Relaxed structures from a DFT study of the reaction SiH2Cl2(g) → SiHCl2* + H* (dissociative adsorption; SiHCl2 goes to the Ge atom and H to the Si atom) at the two atoms of one dimer (bare Ge and bare Si) on clean Ge(001)-2×1

They can include metastable forms and reference structures, such as a clean host or a free molecule. Learned potentials proposed many of the starting structures, and made any amorphous part.

A slab (Cl2Ge111H34Si2), relaxed in r2SCAN+rVV10 with the first 64 atoms held:
149
Lattice="16.001 0 0 0 16.001 0 0 0 27.5" pbc="T T F"
H 2 0.829 6
H 6 0.829 6
H 10.001 0.829 6
H 14.001 0.829 6
H 2 3.171 6
H 6 3.171 6
H 10.001 3.171 6
H 14.001 3.171 6
H 2 4.829 6
H 6 4.829 6
H 10.001 4.829 6
H 14.001 4.829 6
H 2 7.171 6
H 6 7.171 6
H 10.001 7.171 6
H 14.001 7.171 6
H 2 8.83 6
H 6 8.83 6
H 10.001 8.83 6
H 14.001 8.83 6
H 2 11.172 6
H 6 11.172 6
H 10.001 11.172 6
H 14.001 11.172 6
H 2 12.83 6
H 6 12.83 6
H 10.001 12.83 6
H 14.001 12.83 6
H 2 15.172 6
H 6 15.172 6
H 10.001 15.172 6
H 14.001 15.172 6
Ge 2 2 7
Ge 6 2 7
Ge 10.001 2 7
Ge 14.001 2 7
Ge 2 6 7
Ge 6 6 7
Ge 10.001 6 7
Ge 14.001 6 7
Ge 2 10.001 7
Ge 6 10.001 7
Ge 10.001 10.001 7
Ge 14.001 10.001 7
Ge 2 14.001 7
Ge 6 14.001 7
Ge 10.001 14.001 7
Ge 14.001 14.001 7
Ge 0 2 8.414
Ge 4 2 8.414
Ge 8.001 2 8.414
Ge 12.001 2 8.414
Ge 0 6 8.414
Ge 4 6 8.414
Ge 8.001 6 8.414
Ge 12.001 6 8.414
Ge 0 10.001 8.414
Ge 4 10.001 8.414
Ge 8.001 10.001 8.414
Ge 12.001 10.001 8.414
Ge 0 14.001 8.414
Ge 4 14.001 8.414
Ge 8.001 14.001 8.414
Ge 12.001 14.001 8.414
Ge 7.937 -0.001 9.822
Ge 12.017 0.001 9.829
Ge 15.94 0.001 9.826
Ge 4.059 4.001 9.823
Ge 7.983 3.999 9.82
Ge 12.068 3.999 9.823
Ge 15.987 4.001 9.826
Ge 4.008 8.003 9.821
Ge 7.934 8.002 9.818
Ge 12.017 7.999 9.829
Ge 15.94 8 9.825
Ge 4.064 12 9.824
Ge 7.991 12.001 9.827
Ge 12.071 12.001 9.823
Ge 15.989 12 9.827
Ge 4.01 15.998 9.82
Ge 1.971 0.001 11.146
Ge 2.03 4.004 11.147
Ge 10.03 3.995 11.131
Ge 1.97 8 11.148
Ge 9.962 7.998 11.138
Ge 2.034 12.002 11.147
Ge 10.042 12 11.142
Ge 9.967 15.999 11.145
Ge 13.975 0.005 11.338
Ge 6.028 4.002 11.324
Ge 14.031 4.004 11.337
Ge 5.965 8.008 11.317
Ge 13.977 7.996 11.335
Ge 6.032 12.001 11.331
Ge 14.033 11.998 11.336
Ge 5.967 15.995 11.319
Ge 1.993 1.999 12.528
Ge 9.99 2.004 12.53
Ge 1.989 6.004 12.538
Ge 9.988 5.99 12.517
Ge 2.001 10.002 12.535
Ge 10.003 9.997 12.529
Ge 2 14.002 12.537
Ge 10.002 13.998 12.537
Ge 5.983 1.992 12.772
Ge 14.011 2.007 12.804
Ge 5.983 6.013 12.771
Ge 14.008 6 12.807
Ge 5.996 9.999 12.79
Ge 14.002 9.995 12.798
Ge 5.994 14.001 12.789
Ge 14.005 14.002 12.794
Ge 0.114 1.883 14.126
Ge 8.063 1.853 14.11
Ge 3.909 2.136 14.116
Ge 11.903 2.124 14.12
Ge 3.912 5.871 14.118
Ge 11.895 5.92 14.117
Ge 0.108 6.129 14.139
Ge 8.068 6.146 14.102
Ge 0.091 9.869 14.135
Ge 8.09 9.876 14.119
Ge 3.913 10.133 14.13
Ge 11.915 10.088 14.145
Ge 3.91 13.876 14.133
Ge 11.918 13.862 14.134
Ge 0.089 14.136 14.135
Ge 8.082 14.126 14.126
Si 10.993 8.003 14.831
Ge 3.011 0.008 14.911
Ge 8.889 4.002 14.898
Ge 3.016 8 14.906
Ge 0.988 12.003 14.918
Ge 8.982 12 14.918
Ge 11.009 15.992 14.916
Ge 0.999 4.004 15.031
Ge 0.625 0.011 15.742
H 14.026 3.894 15.739
Ge 11.282 4.02 15.669
Ge 8.693 8.001 15.701
Ge 3.379 12.003 15.743
Ge 11.377 11.982 15.744
Ge 8.615 15.999 15.737
Ge 3.449 4.003 15.754
Ge 0.636 8.001 15.751
Si 14.038 4.226 17.172
Cl 13.629 6.187 17.535
Cl 0.097 3.997 17.61
H 13.368 3.328 18.119

A slab (Cl2Ge111H34Si2), relaxed in r2SCAN+rVV10 with the first 64 atoms held:
149
Lattice="16.001 0 0 0 16.001 0 0 0 27.5" pbc="T T F"
H 2 0.829 6
H 6 0.829 6
H 10.001 0.829 6
H 14.001 0.829 6
H 2 3.171 6
H 6 3.171 6
H 10.001 3.171 6
H 14.001 3.171 6
H 2 4.829 6
H 6 4.829 6
H 10.001 4.829 6
H 14.001 4.829 6
H 2 7.171 6
H 6 7.171 6
H 10.001 7.171 6
H 14.001 7.171 6
H 2 8.83 6
H 6 8.83 6
H 10.001 8.83 6
H 14.001 8.83 6
H 2 11.172 6
H 6 11.172 6
H 10.001 11.172 6
H 14.001 11.172 6
H 2 12.83 6
H 6 12.83 6
H 10.001 12.83 6
H 14.001 12.83 6
H 2 15.172 6
H 6 15.172 6
H 10.001 15.172 6
H 14.001 15.172 6
Ge 2 2 7
Ge 6 2 7
Ge 10.001 2 7
Ge 14.001 2 7
Ge 2 6 7
Ge 6 6 7
Ge 10.001 6 7
Ge 14.001 6 7
Ge 2 10.001 7
Ge 6 10.001 7
Ge 10.001 10.001 7
Ge 14.001 10.001 7
Ge 2 14.001 7
Ge 6 14.001 7
Ge 10.001 14.001 7
Ge 14.001 14.001 7
Ge 0 2 8.414
Ge 4 2 8.414
Ge 8.001 2 8.414
Ge 12.001 2 8.414
Ge 0 6 8.414
Ge 4 6 8.414
Ge 8.001 6 8.414
Ge 12.001 6 8.414
Ge 0 10.001 8.414
Ge 4 10.001 8.414
Ge 8.001 10.001 8.414
Ge 12.001 10.001 8.414
Ge 0 14.001 8.414
Ge 4 14.001 8.414
Ge 8.001 14.001 8.414
Ge 12.001 14.001 8.414
Ge 4.013 0 9.825
Ge 7.938 0.001 9.824
Ge 12.012 0 9.826
Ge 15.935 0 9.825
Ge 4.065 4 9.823
Ge 7.986 3.997 9.819
Ge 12.065 4 9.823
Ge 15.986 4.001 9.826
Ge 4.013 8.001 9.824
Ge 7.936 8.002 9.819
Ge 12.014 8.001 9.823
Ge 15.938 8.002 9.822
Ge 4.065 12 9.825
Ge 7.991 12.002 9.823
Ge 12.066 12 9.824
Ge 15.986 12 9.828
Ge 1.966 -0.001 11.144
Ge 9.968 -0.001 11.149
Ge 2.033 3.999 11.142
Ge 10.029 3.993 11.135
Ge 1.967 8.001 11.144
Ge 9.965 8.002 11.137
Ge 2.034 11.999 11.146
Ge 10.035 12.001 11.144
Ge 5.971 0.002 11.33
Ge 13.968 0 11.333
Ge 6.035 3.999 11.327
Ge 14.029 4.004 11.335
Ge 5.971 8.001 11.324
Ge 13.973 8.003 11.327
Ge 6.036 12.002 11.327
Ge 14.029 11.996 11.339
Ge 2.001 2 12.533
Ge 10.004 2.001 12.537
Ge 2.006 5.999 12.531
Ge 9.995 5.992 12.506
Ge 2.001 9.999 12.538
Ge 10.01 10.002 12.526
Ge 2 14 12.535
Ge 10 14 12.537
Ge 6.005 2.001 12.792
Ge 14 2.002 12.795
Ge 6.012 6.001 12.783
Ge 13.997 6.009 12.791
Ge 6.013 10 12.784
Ge 13.997 9.993 12.804
Ge 6.002 14.002 12.788
Ge 13.999 14 12.794
Ge 0.087 1.866 14.128
Ge 8.093 1.875 14.133
Ge 3.916 2.13 14.126
Ge 11.916 2.147 14.139
Ge 3.927 5.864 14.118
Ge 11.882 5.916 14.092
Ge 0.092 6.126 14.126
Ge 8.102 6.136 14.115
Ge 0.089 9.864 14.14
Ge 8.102 9.869 14.118
Ge 3.928 10.139 14.12
Ge 11.897 10.098 14.133
Ge 3.916 13.873 14.126
Ge 11.911 13.871 14.133
Ge 0.086 14.125 14.13
Ge 8.085 14.135 14.131
Ge 3.016 0.001 14.914
Ge 11.017 0.008 14.921
Ge 0.988 3.995 14.912
Ge 8.992 4.009 14.912
Ge 3.051 8.002 14.895
Si 11.024 8.003 14.927
Ge 0.987 11.996 14.919
Ge 8.984 12.002 14.905
Ge 8.625 0.003 15.743
Ge 3.381 4.002 15.739
Ge 11.383 4.045 15.73
Ge 0.676 7.99 15.732
Ge 8.663 8.002 15.733
Ge 3.382 12.001 15.74
Ge 11.367 11.989 15.739
Ge 0.625 15.997 15.742
H 13.9 7.015 16.371
H 11.638 7.941 16.715
Si 13.039 7.752 17.307
Cl 13.747 9.619 17.65
Cl 12.769 6.72 19.027

A slab (Cl2Ge111H34Si2), relaxed in r2SCAN+rVV10 with the first 64 atoms held:
149
Lattice="16.001 0 0 0 16.001 0 0 0 27.5" pbc="T T F"
H 2 0.829 6
H 6 0.829 6
H 10.001 0.829 6
H 14.001 0.829 6
H 2 3.171 6
H 6 3.171 6
H 10.001 3.171 6
H 14.001 3.171 6
H 2 4.829 6
H 6 4.829 6
H 10.001 4.829 6
H 14.001 4.829 6
H 2 7.171 6
H 6 7.171 6
H 10.001 7.171 6
H 14.001 7.171 6
H 2 8.83 6
H 6 8.83 6
H 10.001 8.83 6
H 14.001 8.83 6
H 2 11.172 6
H 6 11.172 6
H 10.001 11.172 6
H 14.001 11.172 6
H 2 12.83 6
H 6 12.83 6
H 10.001 12.83 6
H 14.001 12.83 6
H 2 15.172 6
H 6 15.172 6
H 10.001 15.172 6
H 14.001 15.172 6
Ge 2 2 7
Ge 6 2 7
Ge 10.001 2 7
Ge 14.001 2 7
Ge 2 6 7
Ge 6 6 7
Ge 10.001 6 7
Ge 14.001 6 7
Ge 2 10.001 7
Ge 6 10.001 7
Ge 10.001 10.001 7
Ge 14.001 10.001 7
Ge 2 14.001 7
Ge 6 14.001 7
Ge 10.001 14.001 7
Ge 14.001 14.001 7
Ge 0 2 8.414
Ge 4 2 8.414
Ge 8.001 2 8.414
Ge 12.001 2 8.414
Ge 0 6 8.414
Ge 4 6 8.414
Ge 8.001 6 8.414
Ge 12.001 6 8.414
Ge 0 10.001 8.414
Ge 4 10.001 8.414
Ge 8.001 10.001 8.414
Ge 12.001 10.001 8.414
Ge 0 14.001 8.414
Ge 4 14.001 8.414
Ge 8.001 14.001 8.414
Ge 12.001 14.001 8.414
Ge 4.013 0 9.825
Ge 7.938 0 9.825
Ge 12.014 0.002 9.823
Ge 15.936 0.001 9.823
Ge 4.065 4 9.824
Ge 7.989 4 9.825
Ge 12.066 3.999 9.822
Ge 15.986 4.001 9.827
Ge 4.011 8 9.825
Ge 7.936 8.001 9.822
Ge 12.015 7.999 9.822
Ge 15.937 8.001 9.823
Ge 4.065 12 9.824
Ge 7.989 12 9.824
Ge 12.066 12.001 9.82
Ge 15.986 12 9.826
Ge 1.966 0 11.144
Ge 9.972 0.001 11.145
Ge 2.033 4.001 11.143
Ge 10.037 3.998 11.142
Ge 1.965 8 11.145
Ge 9.969 7.998 11.139
Ge 2.033 12.001 11.144
Ge 10.037 12.001 11.139
Ge 5.97 -0.001 11.33
Ge 13.969 0.002 11.329
Ge 6.032 4 11.331
Ge 14.028 4.004 11.334
Ge 5.968 8 11.328
Ge 13.97 8.003 11.328
Ge 6.032 11.998 11.331
Ge 14.028 11.999 11.331
Ge 1.998 2.001 12.531
Ge 10 2.002 12.537
Ge 1.997 6 12.535
Ge 10.001 5.998 12.528
Ge 1.997 10.001 12.534
Ge 9.995 9.997 12.52
Ge 1.998 14.001 12.535
Ge 9.993 14.002 12.526
Ge 5.999 1.999 12.793
Ge 13.996 2.002 12.793
Ge 5.996 6.002 12.79
Ge 13.992 6.007 12.792
Ge 5.997 9.996 12.793
Ge 13.988 9.999 12.794
Ge 5.999 14 12.789
Ge 13.995 14.002 12.787
Ge 0.085 1.871 14.126
Ge 8.085 1.864 14.133
Ge 3.91 2.13 14.127
Ge 11.911 2.143 14.136
Ge 3.91 5.872 14.13
Ge 11.907 5.919 14.142
Ge 0.08 6.131 14.128
Ge 8.089 6.12 14.118
Ge 0.081 9.871 14.127
Ge 8.102 9.865 14.1
Ge 3.91 10.13 14.13
Ge 11.9 10.098 14.141
Ge 3.913 13.871 14.129
Ge 11.905 13.876 14.119
Ge 0.081 14.13 14.126
Ge 8.095 14.132 14.108
Si 10.988 8.008 14.825
Ge 3.012 0 14.913
Ge 11.008 0.008 14.91
Ge 0.982 4.002 14.913
Ge 8.982 3.995 14.921
Ge 3.009 8.001 14.916
Ge 0.981 12 14.915
Ge 8.943 11.997 14.969
Ge 0.621 0 15.738
Ge 3.373 4 15.741
Ge 11.377 4.025 15.745
Ge 0.618 8.001 15.741
Ge 8.69 7.998 15.693
Ge 3.373 12.002 15.743
Ge 11.385 12.001 15.735
Ge 8.622 15.988 15.738
Cl 7.733 11.975 17.517
H 9.87 10.053 17.791
Si 9.246 11.082 18.636
H 10.149 12.152 19.084
Cl 8.368 10.207 20.249
